Relaxed structures: Im-3m Li(111) on P63/mmc Ta4AlC3(0001)

3 cells of Li(111) on 7 of Ta4AlC3(0001), with [1-21] along [5-4-10]; the film is strained by −3.0% and −3.0% in the plane and +1.9% along its normal. The learned potential PET-MAD placed the film on the substrate, for up to three pairs of terminations. DFT then relaxed up to 6 Å on each side of the interface, with the rest of the substrate held and the rest of the film rigid, and the same atoms of each slab alone.

The interface (Al7C21Li36Ta28), relaxed in r2SCAN+rVV10:
92
Lattice="-1.5592 8.102 0 -6.2369 -5.4013 0 0 0 35.84" pbc="T T F"
Al -6.237 -1.805 6.525
Al -3.118 -1.805 6.525
Al -4.677 0.896 6.525
Al -1.559 0.896 6.525
Al -6.237 3.597 6.525
Al -3.118 3.597 6.525
Al -1.559 6.297 6.525
Ta -4.681 -2.697 8.719
Ta -6.241 0.004 8.719
Ta -3.122 0.004 8.719
Ta -0.004 0.004 8.719
Ta -4.681 2.705 8.719
Ta -1.563 2.705 8.719
Ta -3.122 5.405 8.719
C -6.239 -3.6 9.912
C -4.68 -0.899 9.912
C -1.561 -0.899 9.912
C -6.239 1.801 9.912
C -3.12 1.801 9.912
C -4.68 4.502 9.912
C -1.561 4.502 9.912
Ta -6.238 -1.801 11.198
Ta -3.12 -1.801 11.198
Ta -4.679 0.899 11.198
Ta -1.56 0.899 11.198
Ta -6.238 3.6 11.198
Ta -3.12 3.6 11.198
Ta -1.56 6.3 11.198
C -4.681 -2.708 12.516
C -6.243 -0.006 12.516
C -3.123 -0.004 12.516
C -4.68 2.693 12.516
C -1.563 2.695 12.517
C -3.12 5.397 12.517
C -1.561 8.099 12.516
Ta -4.691 -0.909 13.85
Ta -4.684 4.492 13.85
Ta -6.252 -3.606 13.859
Ta -1.57 -0.903 13.85
Ta -6.247 1.794 13.853
Ta -3.126 1.797 13.858
Ta -1.568 4.49 13.858
C -3.126 -1.807 15.129
C -4.688 0.893 15.139
C -6.243 3.592 15.14
C -1.567 6.297 15.139
C -6.249 -1.81 15.154
C -1.566 0.901 15.155
C -3.12 3.591 15.155
Ta -4.672 -2.72 16.305
Ta -6.252 -0.012 16.32
Ta -3.138 -0.023 16.303
Ta -4.689 2.68 16.323
Ta -3.134 5.399 16.306
Ta -1.564 8.086 16.322
Ta -1.567 2.686 16.354
Li -4.739 -0.944 18.716
Li -1.497 -0.765 18.725
Li -4.503 4.397 18.723
Li -5.923 -3.656 18.82
Li -3.184 1.612 18.826
Li -1.612 4.745 18.825
Li -6.172 1.807 18.915
Li -1.46 2.705 20.698
Li -3.092 -1.812 20.765
Li -5.804 -0.271 21.289
Li -0.421 -0.18 21.289
Li -4.55 3.184 21.282
Li -5.201 -3.226 22.082
Li -3.247 0.78 22.055
Li -2.346 5.159 22.064
Li -6.225 1.829 23.33
Li -3.079 -1.78 23.519
Li -1.533 2.706 23.471
Li -5.692 -0.881 24.307
Li -1.014 0.019 24.307
Li -4.133 3.62 24.307
Li -5.175 -3.584 25.208
Li -3.615 0.918 25.208
Li -2.056 5.419 25.208
Li -3.099 -1.783 26.333
Li -6.218 1.817 26.333
Li -1.54 2.718 26.333
Li -5.698 -0.884 27.363
Li -1.02 0.017 27.363
Li -4.139 3.617 27.363
Li -5.181 -3.584 28.075
Li -3.622 0.917 28.075
Li -2.063 5.418 28.075
Li -3.104 -1.781 29.435
Li -6.222 1.819 29.435
Li -1.545 2.72 29.435

The strained slab of Im-3m Li(111) alone (Li36), relaxed in r2SCAN+rVV10:
36
Lattice="-1.5592 8.102 0 -6.2369 -5.4013 0 0 0 25.6" pbc="T T F"
Li -5.696 -0.886 7.144
Li -1.018 0.014 7.144
Li -4.136 3.615 7.144
Li -5.174 -3.589 8.486
Li -3.615 0.912 8.486
Li -2.055 5.413 8.486
Li -3.094 -1.79 9.206
Li -6.213 1.811 9.206
Li -1.535 2.711 9.206
Li -5.694 -0.891 10.258
Li -1.017 0.009 10.258
Li -4.135 3.61 10.258
Li -5.176 -3.595 11.333
Li -3.616 0.906 11.333
Li -2.057 5.407 11.333
Li -3.097 -1.796 12.27
Li -6.216 1.805 12.27
Li -1.538 2.705 12.27
Li -5.696 -0.897 13.328
Li -1.018 0.003 13.328
Li -4.137 3.604 13.328
Li -5.179 -3.6 14.229
Li -3.62 0.901 14.229
Li -2.06 5.402 14.229
Li -3.103 -1.8 15.354
Li -6.222 1.801 15.354
Li -1.544 2.701 15.354
Li -5.702 -0.9 16.384
Li -1.025 0 16.384
Li -4.143 3.601 16.384
Li -5.185 -3.601 17.096
Li -3.626 0.901 17.096
Li -2.067 5.402 17.096
Li -3.108 -1.798 18.456
Li -6.227 1.803 18.456
Li -1.549 2.703 18.456

The interface (Al7C21Li36Ta28), relaxed in r2SCAN+rVV10:
92
Lattice="-1.5592 8.102 0 -6.2369 -5.4013 0 0 0 35.84" pbc="T T F"
Ta -6.236 -5.398 6.62
Ta -4.676 -2.697 6.62
Ta -6.236 0.004 6.62
Ta -3.117 0.004 6.62
Ta -4.676 2.704 6.62
Ta -1.558 2.704 6.62
Ta -3.117 5.405 6.62
C -6.234 -1.797 7.822
C -3.116 -1.797 7.822
C -4.675 0.903 7.822
C -1.557 0.903 7.822
C -6.234 3.604 7.822
C -3.116 3.604 7.822
C -1.557 6.305 7.822
Ta -6.233 -3.599 9.104
Ta -4.673 -0.898 9.104
Ta -1.555 -0.898 9.104
Ta -6.233 1.803 9.104
Ta -3.114 1.803 9.104
Ta -4.673 4.503 9.104
Ta -1.555 4.503 9.104
C -4.676 -2.701 10.43
C -6.235 0 10.43
C -3.116 0 10.43
C -7.794 2.7 10.43
C -4.676 2.7 10.43
C -1.557 2.7 10.43
C -3.116 5.401 10.43
Ta -6.231 -1.799 11.76
Ta -3.111 -1.798 11.76
Ta -4.671 0.901 11.76
Ta -1.553 0.903 11.758
Ta -6.229 3.602 11.757
Ta -3.112 3.602 11.763
Ta -1.553 6.301 11.758
C -6.239 -3.593 13.037
C -4.676 -0.896 13.041
C -1.56 -0.902 13.037
C -6.23 1.802 13.036
C -3.117 1.806 13.042
C -4.673 4.503 13.04
C -1.56 4.503 13.042
Ta -6.232 -5.397 14.225
Ta -4.671 -2.7 14.239
Ta -6.235 0.004 14.244
Ta -3.111 0.007 14.244
Ta -4.672 2.706 14.25
Ta -1.556 2.705 14.253
Ta -3.113 5.403 14.251
Al -6.185 -1.821 16.481
Al -3.131 -1.764 16.475
Al -4.702 0.88 16.48
Al -1.484 0.896 16.499
Al -6.275 3.55 16.494
Al -1.581 6.369 16.498
Al -3.127 3.61 16.593
Li -4.598 -2.785 18.512
Li -6.339 -0.014 18.494
Li -3.075 0.119 18.498
Li -4.82 2.535 18.617
Li -1.35 2.679 18.608
Li -3.185 5.625 18.617
Li -6.236 -5.385 18.717
Li -3.141 3.62 20.415
Li -4.663 -0.899 20.467
Li -4.649 -4.026 21.11
Li -2.014 0.751 21.102
Li -1.19 6.056 21.079
Li -6.829 -2.263 21.936
Li -2.394 -2.017 21.94
Li -4.862 1.659 21.959
Li -0.056 0.025 23.184
Li -4.695 -0.885 23.317
Li -3.153 3.614 23.268
Li -4.205 -3.577 24.132
Li -2.646 0.924 24.132
Li -1.087 5.425 24.132
Li -2.129 -1.778 25.033
Li -5.247 1.823 25.033
Li -0.57 2.723 25.033
Li -4.731 -0.878 26.157
Li -0.053 0.022 26.157
Li -3.172 3.623 26.157
Li -4.212 -3.579 27.188
Li -2.652 0.922 27.188
Li -1.093 5.423 27.188
Li -2.136 -1.779 27.899
Li -5.254 1.822 27.899
Li -0.576 2.722 27.899
Li -4.736 -0.876 29.26
Li -0.058 0.024 29.26
Li -3.177 3.625 29.26
